Relaxed structures: P21212 Pd7Se4(100) on Pmc21 AlInN2(010) [wurtzite (10-10)]

1 cell of Pd7Se4(100) on 3 of AlInN2(010), with [001] along [001]; the film is strained by +1.0% and −4.2% in the plane and +2.1% along its normal. The learned potential PET-MAD placed the film on the substrate, for up to three pairs of terminations. DFT then relaxed up to 6 Å on each side of the interface, with the rest of the substrate held and the rest of the film rigid, and the same atoms of each slab alone.

The interface (24 Al, 24 In, 48 N, 28 Pd and 16 Se atoms), relaxed in r2SCAN+rVV10:
140
Lattice="0 5.3682 0 -9.8641 0 0 0 0 50.4" pbc="T T F"
N -6.577 3.134 7.234
N -3.288 3.134 7.234
N 0 3.134 7.234
In -6.578 5.17 7.392
In -3.29 5.17 7.392
In -0.002 5.17 7.392
Al -8.22 2.661 8.017
Al -4.932 2.661 8.017
Al -1.644 2.661 8.017
N -8.222 0.783 8.256
N -4.934 0.783 8.256
N -1.646 0.783 8.256
N -8.221 3.475 9.781
N -4.933 3.475 9.781
N -1.645 3.475 9.781
Al -8.22 5.346 9.997
Al -4.932 5.346 9.997
Al -1.644 5.346 9.997
N -6.577 0.509 10.812
N -3.289 0.509 10.812
N -0.001 0.509 10.812
In -6.577 2.694 10.876
In -3.289 2.694 10.876
In -0.001 2.694 10.876
In -6.576 5.364 12.907
In -3.288 5.364 12.907
In 0 5.364 12.907
N -6.576 3.183 12.986
N -3.288 3.183 12.986
N 0 3.183 12.986
Al -8.22 2.673 13.85
Al -4.932 2.673 13.85
Al -1.644 2.673 13.85
N -8.22 0.796 14.002
N -4.932 0.796 14.002
N -1.644 0.796 14.002
N -8.22 3.481 15.546
N -4.932 3.481 15.546
N -1.644 3.481 15.546
Al -8.22 5.357 15.698
Al -4.932 5.357 15.698
Al -1.644 5.357 15.698
N -6.576 0.499 16.562
N -3.288 0.499 16.562
N 0 0.499 16.562
In -6.576 2.68 16.642
In -3.288 2.68 16.642
In 0 2.68 16.642
N -6.576 3.183 18.748
N -3.288 3.183 18.748
N 0 3.183 18.748
In -6.576 5.364 18.669
In -3.288 5.364 18.669
In 0 5.364 18.669
Al -8.22 2.673 19.612
Al -4.932 2.673 19.612
Al -1.644 2.673 19.612
N -8.22 0.796 19.765
N -4.932 0.796 19.765
N -1.644 0.796 19.765
N -8.22 3.481 21.308
N -4.932 3.481 21.308
N -1.644 3.481 21.308
Al -8.22 5.357 21.461
Al -4.932 5.357 21.461
Al -1.644 5.357 21.461
N -6.576 0.499 22.324
N -3.288 0.499 22.324
N 0 0.499 22.324
In -6.576 2.68 22.404
In -3.288 2.68 22.404
In 0 2.68 22.404
In -0.022 0.002 24.436
In -6.598 5.366 24.418
In -3.26 5.362 24.429
N -6.577 3.188 24.505
N -3.272 3.185 24.516
N -0.019 3.192 24.494
Al -8.241 2.682 25.356
Al -4.928 2.672 25.352
Al -1.629 2.68 25.397
N -8.241 0.809 25.494
N -4.922 0.795 25.469
N -1.653 0.804 25.594
N -8.258 3.518 27.018
N -4.925 3.478 27.059
N -1.602 3.504 27.097
Al -4.993 5.366 27.144
Al -8.238 0.026 27.217
Al -1.579 0.004 27.302
N -6.583 0.576 27.959
N -9.825 0.55 28.142
N -3.353 0.55 28.076
In -6.629 2.706 28.149
In -3.276 2.738 28.181
In -9.824 2.774 28.321
Pd -6.434 4.86 29.769
Se -3.817 5.263 29.833
Pd -9.249 5.322 30.151
Pd -2.109 3.594 30.386
Pd -8.115 2.507 30.453
Se -1.129 1.489 31.211
Se -5.905 3.155 31.402
Pd -3.767 1.669 31.554
Pd -6.371 0.875 32.176
Pd -0.02 3.311 32.335
Se -8.545 5.258 32.561
Pd -2.111 5.114 32.713
Se -3.336 3.181 33.579
Pd -7.026 3.582 33.565
Pd -4.74 5.085 34.046
Pd -8.872 1.621 34.289
Se -1.208 0.61 34.928
Se -6.101 1.59 34.881
Pd -1.234 3.349 34.908
Pd -3.402 1.609 35.501
Pd -7.421 5.125 35.8
Se -8.905 3.277 36.153
Pd -5.279 3.487 36.241
Pd -0.397 5.079 37.11
Se -3.954 5.312 37.213
Pd -2.523 3.41 37.551
Pd -8.394 1.571 37.854
Se -1.155 1.639 38.419
Se -6.162 2.545 38.434
Pd -6.169 5.199 38.43
Pd -3.946 1.603 39.055
Pd -9.748 3.467 39.353
Pd -2.01 5.181 39.766
Se -8.276 5.308 39.764
Se -3.458 3.412 40.647
Pd -6.974 3.337 40.654
Pd -5.013 5.161 41.047
Pd -8.94 1.688 41.442
Pd -1.262 3.494 41.895
Se -1.275 0.632 42.026
Pd -3.476 1.599 42.244
Se -5.992 1.682 42.242
Pd -7.472 5.101 42.598
Se -9.048 3.387 43.168

The strained slab of P21212 Pd7Se4(100) alone (28 Pd and 16 Se atoms), relaxed in r2SCAN+rVV10:
44
Lattice="0 5.3682 0 -9.8641 0 0 0 0 26.88" pbc="T T F"
Pd -4.896 3.022 6.621
Se -4.202 0.066 6.942
Pd -2.509 3.738 7.596
Pd -0.199 5.08 7.551
Pd -8.296 1.701 7.992
Se -1.269 1.734 8.291
Pd -6.163 5.168 8.478
Se -6.181 2.625 8.575
Pd -3.876 1.584 8.914
Pd -9.808 3.321 9.549
Se -8.393 5.279 9.691
Pd -2.039 5.164 9.839
Se -3.372 3.264 10.722
Pd -7 3.527 10.745
Pd -4.814 5.173 11.073
Pd -8.844 1.6 11.446
Se -1.226 0.657 12.039
Se -6.139 1.603 12.039
Pd -1.264 3.368 12.051
Pd -3.435 1.624 12.628
Pd -7.454 5.141 12.927
Se -8.938 3.292 13.279
Pd -5.312 3.502 13.368
Pd -0.43 5.095 14.237
Se -3.987 5.327 14.339
Pd -2.556 3.426 14.677
Pd -8.427 1.587 14.981
Se -1.188 1.655 15.546
Se -6.195 2.56 15.561
Pd -6.202 5.215 15.556
Pd -3.979 1.619 16.182
Pd -9.781 3.482 16.48
Pd -2.043 5.197 16.893
Se -8.309 5.324 16.891
Pd -7.007 3.353 17.781
Se -3.491 3.428 17.774
Pd -5.046 5.177 18.174
Pd -8.973 1.703 18.569
Pd -1.295 3.509 19.022
Se -1.308 0.648 19.153
Pd -3.509 1.614 19.37
Se -6.025 1.697 19.369
Pd -7.505 5.116 19.725
Se -9.081 3.402 20.295

The interface (24 Al, 24 In, 48 N, 28 Pd and 16 Se atoms), relaxed in r2SCAN+rVV10:
140
Lattice="0 5.3682 0 -9.8641 0 0 0 0 50.4" pbc="T T F"
N -6.577 3.134 7.255
N -3.288 3.134 7.255
N 0 3.134 7.255
In -6.578 5.17 7.414
In -3.29 5.17 7.414
In -0.002 5.17 7.414
Al -8.22 2.661 8.038
Al -4.932 2.661 8.038
Al -1.644 2.661 8.038
N -8.222 0.783 8.277
N -4.934 0.783 8.277
N -1.646 0.783 8.277
N -8.221 3.475 9.803
N -4.933 3.475 9.803
N -1.645 3.475 9.803
Al -8.22 5.346 10.018
Al -4.932 5.346 10.018
Al -1.644 5.346 10.018
N -6.577 0.509 10.834
N -3.289 0.509 10.834
N -0.001 0.509 10.834
In -6.577 2.694 10.898
In -3.289 2.694 10.898
In -0.001 2.694 10.898
In -6.576 5.364 12.928
In -3.288 5.364 12.928
In 0 5.364 12.928
N -6.576 3.183 13.008
N -3.288 3.183 13.008
N 0 3.183 13.008
Al -8.22 2.673 13.871
Al -4.932 2.673 13.871
Al -1.644 2.673 13.871
N -8.22 0.796 14.024
N -4.932 0.796 14.024
N -1.644 0.796 14.024
N -8.22 3.481 15.568
N -4.932 3.481 15.568
N -1.644 3.481 15.568
Al -8.22 5.357 15.72
Al -4.932 5.357 15.72
Al -1.644 5.357 15.72
N -6.576 0.499 16.584
N -3.288 0.499 16.584
N 0 0.499 16.584
In -6.576 2.68 16.663
In -3.288 2.68 16.663
In 0 2.68 16.663
In -6.576 5.364 18.691
In -3.288 5.364 18.691
In 0 5.364 18.691
N -6.576 3.183 18.77
N -3.288 3.183 18.77
N 0 3.183 18.77
Al -8.22 2.673 19.634
Al -4.932 2.673 19.634
Al -1.644 2.673 19.634
N -8.22 0.796 19.786
N -4.932 0.796 19.786
N -1.644 0.796 19.786
N -8.22 3.481 21.33
N -4.932 3.481 21.33
N -1.644 3.481 21.33
Al -8.22 5.357 21.482
Al -4.932 5.357 21.482
Al -1.644 5.357 21.482
N -6.576 0.499 22.346
N -3.288 0.499 22.346
N 0 0.499 22.346
In -6.576 2.68 22.425
In -3.288 2.68 22.425
In 0 2.68 22.425
In -6.559 5.36 24.441
In -0.006 5.355 24.446
N -9.86 3.18 24.531
N -6.575 3.182 24.529
N -3.273 3.187 24.517
In -3.267 5.368 24.46
Al -8.216 2.663 25.388
Al -4.915 2.673 25.382
Al -1.644 2.676 25.396
N -8.222 0.785 25.522
N -4.921 0.798 25.521
N -1.616 0.802 25.583
N -8.219 3.463 27.101
N -4.912 3.499 27.055
N -1.659 3.501 27.077
Al -4.918 0.012 27.244
Al -8.149 5.351 27.2
Al -1.684 5.363 27.284
N -6.563 0.543 28.044
N -9.796 0.541 28.124
N -3.298 0.57 28.077
In -6.524 2.683 28.205
In -0.02 2.734 28.206
In -3.306 2.756 28.3
Pd -6.833 4.8 29.851
Pd -3.698 5.002 29.944
Se -9.394 5.289 29.914
Pd -1.248 3.611 30.376
Pd -5.2 2.008 30.628
Se -2.623 1.758 31.167
Se -7.312 2.933 31.34
Pd -9.554 1.723 31.606
Pd -3.747 3.652 32.265
Se -5.231 0.149 32.48
Pd -1.604 5.334 32.533
Se -0.283 3.438 33.386
Pd -6.547 3.742 33.524
Pd -8.741 5.355 33.801
Pd -4.645 1.826 34.182
Se -2.432 0.852 34.772
Se -7.447 1.81 34.761
Pd -2.388 3.595 34.764
Pd -0.219 1.863 35.353
Pd -6.072 0.014 35.649
Se -4.592 3.53 35.999
Pd -8.213 3.746 36.09
Pd -3.237 5.33 36.958
Se -9.543 0.195 37.066
Pd -1.113 3.664 37.4
Pd -5.1 1.826 37.704
Pd -7.315 0.096 38.243
Se -2.444 1.861 38.302
Se -7.319 2.823 38.292
Pd -9.564 1.888 38.89
Pd -3.732 3.681 39.232
Se -5.2 0.171 39.574
Pd -1.585 5.363 39.641
Pd -6.484 3.615 40.505
Se -0.184 3.575 40.623
Pd -8.561 0.109 40.707
Pd -4.635 1.803 41.372
Pd -2.405 3.623 41.799
Se -2.399 0.755 41.871
Se -7.365 1.737 42.054
Pd -0.218 1.715 42.228
Pd -5.979 5.154 42.655
Pd -8.342 3.817 42.776
Se -4.419 3.416 43.169

The strained slab of P21212 Pd7Se4(100) alone (28 Pd and 16 Se atoms), relaxed in r2SCAN+rVV10:
44
Lattice="0 5.3682 0 -9.8641 0 0 0 0 26.88" pbc="T T F"
Se -9.323 0.233 6.791
Pd -3.351 5.253 7.177
Pd -1.024 3.863 7.306
Pd -5.176 1.85 7.705
Se -2.37 1.914 7.965
Se -7.318 2.889 8.097
Pd -7.359 0.012 8.211
Pd -9.566 1.86 8.582
Pd -3.667 3.532 9.204
Se -5.111 0.083 9.371
Pd -1.532 0.006 9.466
Pd -6.524 3.662 10.341
Se -0.229 3.476 10.406
Pd -8.658 0.011 10.746
Pd -4.642 1.783 11.093
Se -2.396 0.835 11.664
Se -7.346 1.801 11.697
Pd -2.364 3.565 11.689
Pd -0.19 1.812 12.272
Pd -6.042 5.33 12.568
Se -4.562 3.478 12.918
Pd -8.183 3.694 13.01
Pd -3.207 5.279 13.878
Se -9.513 0.143 13.986
Pd -1.084 3.612 14.32
Pd -5.07 1.775 14.623
Pd -7.285 0.045 15.163
Se -2.414 1.81 15.222
Se -7.29 2.771 15.211
Pd -9.535 1.836 15.809
Pd -3.702 3.629 16.151
Se -5.17 0.12 16.494
Pd -1.555 5.311 16.56
Pd -6.455 3.564 17.424
Se -0.154 3.524 17.542
Pd -8.531 0.057 17.627
Pd -4.605 1.752 18.291
Pd -2.376 3.571 18.719
Se -2.369 0.704 18.791
Se -7.335 1.686 18.973
Pd -0.189 1.664 19.147
Pd -5.949 5.103 19.575
Pd -8.312 3.765 19.695
Se -4.39 3.365 20.089

The interface (24 Al, 24 In, 48 N, 28 Pd and 16 Se atoms), relaxed in r2SCAN+rVV10:
140
Lattice="0 5.3682 0 -9.8641 0 0 0 0 50.4" pbc="T T F"
N -6.577 3.134 7.174
N -3.288 3.134 7.174
N 0 3.134 7.174
In -6.578 5.17 7.333
In -3.29 5.17 7.333
In -0.002 5.17 7.333
Al -8.22 2.661 7.957
Al -4.932 2.661 7.957
Al -1.644 2.661 7.957
N -8.222 0.783 8.197
N -4.934 0.783 8.197
N -1.646 0.783 8.197
N -8.221 3.475 9.722
N -4.933 3.475 9.722
N -1.645 3.475 9.722
Al -8.22 5.346 9.937
Al -4.932 5.346 9.937
Al -1.644 5.346 9.937
N -6.577 0.509 10.753
N -3.289 0.509 10.753
N -0.001 0.509 10.753
In -6.577 2.694 10.817
In -3.289 2.694 10.817
In -0.001 2.694 10.817
In -6.576 5.364 12.847
In -3.288 5.364 12.847
In 0 5.364 12.847
N -6.576 3.183 12.927
N -3.288 3.183 12.927
N 0 3.183 12.927
Al -8.22 2.673 13.791
Al -4.932 2.673 13.791
Al -1.644 2.673 13.791
N -8.22 0.796 13.943
N -4.932 0.796 13.943
N -1.644 0.796 13.943
N -8.22 3.481 15.487
N -4.932 3.481 15.487
N -1.644 3.481 15.487
Al -8.22 5.357 15.639
Al -4.932 5.357 15.639
Al -1.644 5.357 15.639
N -6.576 0.499 16.503
N -3.288 0.499 16.503
N 0 0.499 16.503
In -6.576 2.68 16.582
In -3.288 2.68 16.582
In 0 2.68 16.582
In -6.576 5.364 18.61
In -3.288 5.364 18.61
In 0 5.364 18.61
N -6.576 3.183 18.689
N -3.288 3.183 18.689
N 0 3.183 18.689
Al -8.22 2.673 19.553
Al -4.932 2.673 19.553
Al -1.644 2.673 19.553
N -8.22 0.796 19.705
N -4.932 0.796 19.705
N -1.644 0.796 19.705
N -8.22 3.481 21.249
N -4.932 3.481 21.249
N -1.644 3.481 21.249
Al -8.22 5.357 21.401
Al -4.932 5.357 21.401
Al -1.644 5.357 21.401
N -6.576 0.499 22.265
N -3.288 0.499 22.265
N 0 0.499 22.265
In -6.576 2.68 22.344
In -3.288 2.68 22.344
In 0 2.68 22.344
In -3.3 0.011 24.392
N -9.86 3.188 24.432
N -6.562 3.188 24.435
In -6.551 5.365 24.369
In -0.005 5.365 24.368
N -3.311 3.193 24.451
Al -8.203 2.669 25.269
Al -4.951 2.677 25.338
Al -1.651 2.689 25.268
N -8.211 0.798 25.434
N -4.939 0.797 25.522
N -1.635 0.819 25.474
N -8.181 3.487 26.944
N -1.66 3.532 26.935
N -4.99 3.495 27.054
Al -8.16 5.355 27.12
Al -1.681 0.021 27.186
Al -4.949 0.014 27.268
N -9.828 0.522 27.96
N -3.28 0.572 28.038
In -3.301 2.728 28.034
In -0.002 2.752 27.978
N -6.613 0.511 28.088
In -6.629 2.662 28.222
Se -9.354 0.329 29.896
Pd -7.086 4.68 29.929
Pd -3.113 0.714 30.222
Se -1.881 2.896 30.309
Pd -9.276 2.781 30.537
Se -4.77 4.402 30.646
Pd -5.819 1.03 31.666
Pd -0.909 4.751 31.701
Se -7.254 2.949 31.945
Pd -3.699 2.802 32.154
Pd -8.728 1.138 32.785
Se -2.488 0.842 32.973
Pd -0.978 2.674 33.468
Pd -6.898 4.656 33.664
Se -9.542 4.638 34.202
Pd -4.615 0.981 34.309
Se -4.676 3.646 34.302
Pd -2.416 4.582 34.837
Pd -8.28 2.745 35.176
Se -6.8 0.893 35.526
Pd -0.557 1.109 35.618
Pd -5.446 2.693 36.486
Se -1.887 2.926 36.594
Pd -3.322 1.027 36.928
Pd -7.308 4.558 37.232
Se -9.544 0.198 37.826
Pd -9.563 2.839 37.829
Se -4.636 4.581 37.841
Pd -1.92 4.619 38.44
Pd -5.946 1.042 38.781
Pd -3.766 2.668 39.135
Se -7.411 2.921 39.122
Pd -8.722 1.004 40.018
Se -2.392 0.926 40.207
Pd -0.93 2.863 40.304
Pd -6.889 4.578 40.917
Se -4.602 3.541 41.314
Pd -4.608 0.985 41.415
Se -9.503 4.446 41.599
Pd -2.465 4.427 41.853
Pd -0.753 1.102 42.3
Pd -8.287 2.413 42.274
Se -6.598 0.725 42.921
Pd -5.914 3.165 43.259

The strained slab of P21212 Pd7Se4(100) alone (28 Pd and 16 Se atoms), relaxed in r2SCAN+rVV10:
44
Lattice="0 5.3682 0 -9.8641 0 0 0 0 26.88" pbc="T T F"
Se -1.781 2.783 6.6
Pd -3.374 1.055 7.123
Se -4.832 4.461 7.497
Pd -7.369 4.553 7.464
Se -9.566 0.154 7.795
Pd -9.589 2.662 7.89
Pd -1.927 4.505 8.303
Pd -5.832 0.985 8.678
Se -7.356 2.772 9.1
Pd -3.844 2.784 9.066
Se -2.506 0.877 10.01
Pd -8.826 1.025 10.026
Pd -1.073 2.766 10.409
Pd -6.894 4.581 10.704
Pd -4.633 0.975 11.288
Se -4.657 3.623 11.281
Se -9.632 4.548 11.37
Pd -2.457 4.623 11.914
Pd -8.297 2.733 12.206
Se -6.817 0.881 12.556
Pd -0.574 1.097 12.648
Pd -5.462 2.681 13.516
Se -1.904 2.913 13.624
Pd -3.339 1.014 13.958
Pd -7.325 4.545 14.262
Se -9.561 0.185 14.856
Pd -9.58 2.827 14.859
Se -4.652 4.568 14.871
Pd -1.937 4.606 15.47
Pd -5.963 1.029 15.811
Pd -3.782 2.655 16.165
Se -7.428 2.909 16.152
Pd -8.739 0.991 17.048
Se -2.409 0.913 17.237
Pd -0.947 2.85 17.334
Pd -6.906 4.566 17.947
Se -4.619 3.529 18.344
Pd -4.625 0.972 18.445
Se -9.52 4.433 18.629
Pd -2.482 4.415 18.883
Pd -0.77 1.089 19.33
Pd -8.304 2.4 19.304
Se -6.614 0.713 19.951
Pd -5.931 3.153 20.289
